Relaxed surfaces of MgGaAl2 (P4/mmm)

Miller indices refer to the conventional cell with roughly a = 4.1 Å, c = 4.2 Å. A slab's termination, or an adsorbate's site, needn't be the most stable one. Unless it was free, the lattice is the bulk crystal's, which may come from another functional.

A (111) slab (8 Al, 4 Ga and 4 Mg atoms), relaxed in RPBE:
16
Lattice="5.8407 0 0 2.9203 5.2282 0 0 0 21.5869" pbc="T T F"
Mg 5.841 3.638 7.003
Al 1.463 1.024 7.232
Al 4.378 1.024 7.232
Ga 2.92 3.661 7.187
Mg 2.92 1.967 9.642
Ga 5.841 2.038 9.595
Al 4.381 4.579 9.564
Al 7.301 4.579 9.564
Mg 5.841 0.333 11.945
Ga 2.92 0.262 11.991
Al 4.381 2.95 12.023
Al 7.301 2.95 12.023
Al 1.457 1.276 14.354
Al 4.383 1.276 14.354
Ga 2.92 3.867 14.4
Mg 5.841 3.89 14.584

A (111) slab with Cl added as an adsorbate (24 Al, 1 Cl, 12 Ga and 12 Mg atoms), relaxed in RPBE with the first 24 atoms held:
49
Lattice="8.761 5.2282 0 -8.761 5.2282 0 0 0 21.5869" pbc="T T F"
Mg -5.841 3.638 5.753
Mg 0 3.638 5.753
Mg 5.841 3.638 5.753
Ga -2.92 3.661 5.937
Ga 2.92 3.661 5.937
Ga 0 8.89 5.937
Al -1.463 1.024 5.982
Al 1.463 1.024 5.982
Al -4.383 6.252 5.982
Al -1.457 6.252 5.982
Al 1.457 6.252 5.982
Al 4.383 6.252 5.982
Ga 0 2.038 8.345
Al -7.301 4.579 8.314
Al -4.381 4.579 8.314
Al -1.46 4.579 8.314
Al 1.46 4.579 8.314
Al 4.381 4.579 8.314
Al 7.301 4.579 8.314
Ga -2.92 7.266 8.345
Ga 2.92 7.266 8.345
Mg -2.92 1.967 8.392
Mg 2.92 1.967 8.392
Mg 0 7.195 8.392
Mg 0.035 0.349 10.739
Mg -2.925 5.549 10.671
Mg 2.927 5.57 10.72
Al -1.47 8.181 10.737
Al -1.441 2.94 10.796
Al -4.395 2.964 10.805
Al 1.452 2.972 10.778
Al 4.391 2.972 10.756
Ga -0.004 5.535 10.768
Ga 5.864 5.526 10.775
Al 1.494 8.198 10.786
Ga -5.862 5.526 10.943
Ga -0.067 8.965 13.025
Al -1.429 1.29 13.142
Ga -2.944 3.851 13.147
Al -4.316 6.548 13.058
Al -1.479 6.5 13.092
Al 1.459 6.523 13.127
Al 4.375 6.519 13.149
Ga 2.918 3.817 13.167
Al 1.435 1.338 13.35
Mg -0.014 3.921 13.367
Mg 5.823 3.918 13.359
Mg -5.847 3.875 13.624
Cl -6.793 5.379 15.41

A (111) slab with Cl added as an adsorbate (24 Al, 1 Cl, 12 Ga and 12 Mg atoms), relaxed in RPBE with the first 24 atoms held:
49
Lattice="8.761 5.2282 0 -8.761 5.2282 0 0 0 21.5869" pbc="T T F"
Mg -5.841 3.638 5.753
Mg 0 3.638 5.753
Mg 5.841 3.638 5.753
Ga -2.92 3.661 5.937
Ga 2.92 3.661 5.937
Ga 0 8.89 5.937
Al -1.463 1.024 5.982
Al 1.463 1.024 5.982
Al -4.383 6.252 5.982
Al -1.457 6.252 5.982
Al 1.457 6.252 5.982
Al 4.383 6.252 5.982
Ga 0 2.038 8.345
Al -7.301 4.579 8.314
Al -4.381 4.579 8.314
Al -1.46 4.579 8.314
Al 1.46 4.579 8.314
Al 4.381 4.579 8.314
Al 7.301 4.579 8.314
Ga -2.92 7.266 8.345
Ga 2.92 7.266 8.345
Mg -2.92 1.967 8.392
Mg 2.92 1.967 8.392
Mg 0 7.195 8.392
Mg 0.002 0.328 10.694
Mg -2.92 5.556 10.703
Mg 2.918 5.557 10.694
Al -4.382 2.938 10.795
Al -1.459 2.938 10.795
Al 1.464 2.945 10.793
Al 4.408 2.96 10.807
Ga 5.841 5.441 10.809
Ga -5.838 5.492 10.779
Ga -0.003 5.492 10.779
Al -1.488 8.189 10.807
Al 1.457 8.174 10.793
Al -1.472 1.216 13.116
Al 1.457 1.257 13.135
Ga 2.967 3.83 13.129
Al 4.392 6.444 13.116
Al -4.367 6.52 13.125
Al -1.474 6.52 13.125
Al 1.464 6.486 13.135
Ga -0.046 9.059 13.129
Ga -2.92 3.829 13.166
Mg -5.843 3.866 13.394
Mg 0.002 3.866 13.394
Mg 5.841 3.856 14.19
Cl 5.841 3.933 16.447

A (111) slab with OH added as an adsorbate (24 Al, 12 Ga, 1 H, 12 Mg and 1 O atoms), relaxed in RPBE with the first 24 atoms held:
50
Lattice="8.761 5.2282 0 -8.761 5.2282 0 0 0 21.5869" pbc="T T F"
Mg -5.841 3.638 5.753
Mg 0 3.638 5.753
Mg 5.841 3.638 5.753
Ga -2.92 3.661 5.937
Ga 2.92 3.661 5.937
Ga 0 8.89 5.937
Al -1.463 1.024 5.982
Al 1.463 1.024 5.982
Al -4.383 6.252 5.982
Al -1.457 6.252 5.982
Al 1.457 6.252 5.982
Al 4.383 6.252 5.982
Ga 0 2.038 8.345
Al -7.301 4.579 8.314
Al -4.381 4.579 8.314
Al -1.46 4.579 8.314
Al 1.46 4.579 8.314
Al 4.381 4.579 8.314
Al 7.301 4.579 8.314
Ga -2.92 7.266 8.345
Ga 2.92 7.266 8.345
Mg -2.92 1.967 8.392
Mg 2.92 1.967 8.392
Mg 0 7.195 8.392
Mg 0 0.329 10.71
Ga -5.814 5.43 10.697
Ga 5.814 5.43 10.697
Mg -2.905 5.543 10.702
Mg 2.905 5.544 10.702
Al -4.362 2.913 10.795
Al -1.447 2.924 10.82
Al 1.447 2.924 10.821
Al 4.362 2.913 10.794
Ga 0 5.481 10.759
Al -1.467 8.171 10.783
Al 1.467 8.171 10.783
Al -1.575 1.217 13.08
Al 1.574 1.217 13.082
Ga -2.932 3.831 13.129
Ga 2.932 3.831 13.129
Al -4.364 6.477 13.132
Al -1.467 6.514 13.149
Al 1.466 6.515 13.149
Al 4.362 6.477 13.132
Ga 0 9.089 13.107
Mg -5.831 3.863 13.353
Mg 5.831 3.863 13.353
Mg 0 3.964 13.373
O 0.001 1.976 14.2
H 0 1.765 15.154

A (111) slab with OH added as an adsorbate (24 Al, 12 Ga, 1 H, 12 Mg and 1 O atoms), relaxed in RPBE with the first 24 atoms held:
50
Lattice="8.761 5.2282 0 -8.761 5.2282 0 0 0 21.5869" pbc="T T F"
Mg -5.841 3.638 5.753
Mg 0 3.638 5.753
Mg 5.841 3.638 5.753
Ga -2.92 3.661 5.937
Ga 2.92 3.661 5.937
Ga 0 8.89 5.937
Al -1.463 1.024 5.982
Al 1.463 1.024 5.982
Al -4.383 6.252 5.982
Al -1.457 6.252 5.982
Al 1.457 6.252 5.982
Al 4.383 6.252 5.982
Ga 0 2.038 8.345
Al -7.301 4.579 8.314
Al -4.381 4.579 8.314
Al -1.46 4.579 8.314
Al 1.46 4.579 8.314
Al 4.381 4.579 8.314
Al 7.301 4.579 8.314
Ga -2.92 7.266 8.345
Ga 2.92 7.266 8.345
Mg -2.92 1.967 8.392
Mg 2.92 1.967 8.392
Mg 0 7.195 8.392
Mg -0.011 0.314 10.703
Ga -5.876 5.429 10.717
Ga 0.009 5.393 10.656
Mg 2.947 5.552 10.661
Al -1.512 2.924 10.825
Al 1.422 2.929 10.753
Al -4.412 2.973 10.786
Ga 5.837 5.461 10.787
Mg -2.948 5.577 10.75
Al 1.385 8.103 10.832
Al -1.539 8.212 10.78
Al 4.344 2.885 10.898
Al -1.13 6.431 12.911
Ga 2.857 3.86 13.04
Al 1.487 1.249 13.097
Al 1.609 6.397 13.139
Al 4.442 6.492 13.115
Al -1.431 1.201 13.173
Ga -2.931 3.901 13.178
Ga -0.026 9.052 13.157
Al -4.472 6.451 13.286
Mg -5.86 3.843 13.359
Mg -0.002 3.799 13.372
Mg 5.82 3.841 13.543
O -3.619 7.448 14.634
H -3.026 6.944 15.219

A (111) slab with OH added as an adsorbate (24 Al, 12 Ga, 1 H, 12 Mg and 1 O atoms), relaxed in RPBE with the first 24 atoms held:
50
Lattice="8.761 5.2282 0 -8.761 5.2282 0 0 0 21.5869" pbc="T T F"
Mg -5.841 3.638 5.753
Mg 0 3.638 5.753
Mg 5.841 3.638 5.753
Ga -2.92 3.661 5.937
Ga 2.92 3.661 5.937
Ga 0 8.89 5.937
Al -1.463 1.024 5.982
Al 1.463 1.024 5.982
Al -4.383 6.252 5.982
Al -1.457 6.252 5.982
Al 1.457 6.252 5.982
Al 4.383 6.252 5.982
Ga 0 2.038 8.345
Al -7.301 4.579 8.314
Al -4.381 4.579 8.314
Al -1.46 4.579 8.314
Al 1.46 4.579 8.314
Al 4.381 4.579 8.314
Al 7.301 4.579 8.314
Ga -2.92 7.266 8.345
Ga 2.92 7.266 8.345
Mg -2.92 1.967 8.392
Mg 2.92 1.967 8.392
Mg 0 7.195 8.392
Mg -0.001 0.311 10.693
Mg -2.919 5.54 10.694
Ga -0.001 5.486 10.748
Ga 5.841 5.486 10.747
Mg 2.92 5.55 10.7
Al -4.384 2.921 10.775
Al -1.447 2.931 10.792
Al 1.456 2.955 10.773
Al 4.385 2.955 10.774
Ga -5.841 5.508 10.837
Al 1.463 8.149 10.776
Al -1.473 8.159 10.794
Al -1.47 1.259 13.133
Al 1.348 1.307 13.113
Ga -2.914 3.794 13.112
Ga 2.921 3.875 13.138
Al -4.265 6.538 13.114
Al -1.449 6.487 13.134
Al 1.449 6.473 13.117
Al 4.393 6.474 13.116
Ga -0.002 9.026 13.115
Mg -5.839 3.793 13.352
Mg 0.001 3.887 13.373
Mg 5.843 3.888 13.374
O -5.826 5.783 14.229
H -5.825 6.008 15.183

A (111) slab with OH added as an adsorbate (24 Al, 12 Ga, 1 H, 12 Mg and 1 O atoms), relaxed in RPBE with the first 24 atoms held:
50
Lattice="8.761 5.2282 0 -8.761 5.2282 0 0 0 21.5869" pbc="T T F"
Mg -5.841 3.638 5.753
Mg 0 3.638 5.753
Mg 5.841 3.638 5.753
Ga -2.92 3.661 5.937
Ga 2.92 3.661 5.937
Ga 0 8.89 5.937
Al -1.463 1.024 5.982
Al 1.463 1.024 5.982
Al -4.383 6.252 5.982
Al -1.457 6.252 5.982
Al 1.457 6.252 5.982
Al 4.383 6.252 5.982
Ga 0 2.038 8.345
Al -7.301 4.579 8.314
Al -4.381 4.579 8.314
Al -1.46 4.579 8.314
Al 1.46 4.579 8.314
Al 4.381 4.579 8.314
Al 7.301 4.579 8.314
Ga -2.92 7.266 8.345
Ga 2.92 7.266 8.345
Mg -2.92 1.967 8.392
Mg 2.92 1.967 8.392
Mg 0 7.195 8.392
Mg -0.011 0.303 10.703
Al 1.391 2.934 10.727
Al -4.435 2.991 10.726
Ga -5.854 5.484 10.746
Mg 2.939 5.526 10.729
Mg -2.9 5.569 10.67
Al -1.522 2.9 10.812
Ga 5.83 5.438 10.797
Ga 0.026 5.47 10.772
Al 1.43 8.124 10.813
Al -1.512 8.191 10.799
Al 4.326 2.933 10.919
Al 4.45 6.677 13.02
Al -1.456 1.23 13.139
Al 1.47 1.28 13.099
Ga -2.933 3.9 13.131
Al -4.371 6.381 13.095
Al 1.519 6.43 13.149
Al -1.439 6.5 13.107
Ga -0.025 9.071 13.182
Ga 2.805 3.801 13.262
Mg -5.903 3.884 13.375
Mg -0.055 3.86 13.368
Mg 5.855 3.852 13.603
O 4.256 3.932 14.785
H 4.062 4.67 15.388

A (111) slab (24 Al, 12 Ga and 12 Mg atoms), relaxed in RPBE with the first 24 atoms held:
48
Lattice="8.761 5.2282 0 -8.761 5.2282 0 0 0 21.5869" pbc="T T F"
Mg -5.841 3.638 5.753
Mg 0 3.638 5.753
Mg 5.841 3.638 5.753
Ga -2.92 3.661 5.937
Ga 2.92 3.661 5.937
Ga 0 8.89 5.937
Al -1.463 1.024 5.982
Al 1.463 1.024 5.982
Al -4.383 6.252 5.982
Al -1.457 6.252 5.982
Al 1.457 6.252 5.982
Al 4.383 6.252 5.982
Ga 0 2.038 8.345
Al -7.301 4.579 8.314
Al -4.381 4.579 8.314
Al -1.46 4.579 8.314
Al 1.46 4.579 8.314
Al 4.381 4.579 8.314
Al 7.301 4.579 8.314
Ga -2.92 7.266 8.345
Ga 2.92 7.266 8.345
Mg -2.92 1.967 8.392
Mg 2.92 1.967 8.392
Mg 0 7.195 8.392
Mg -0.002 0.32 10.704
Mg -2.921 5.549 10.704
Mg 2.919 5.548 10.704
Al -4.383 2.936 10.787
Al -1.46 2.936 10.788
Al 1.458 2.936 10.787
Al 4.382 2.937 10.788
Ga -5.842 5.489 10.763
Ga 0 5.489 10.763
Ga 5.839 5.488 10.763
Al -1.463 8.164 10.786
Al 1.462 8.164 10.788
Al -1.46 1.265 13.132
Al 1.458 1.264 13.132
Al -4.379 6.492 13.132
Al -1.461 6.494 13.13
Al 1.46 6.493 13.131
Al 4.379 6.492 13.131
Ga -2.919 3.835 13.159
Ga 2.921 3.833 13.159
Ga 0 9.059 13.157
Mg -5.84 3.879 13.368
Mg 0.001 3.879 13.367
Mg 5.841 3.879 13.368
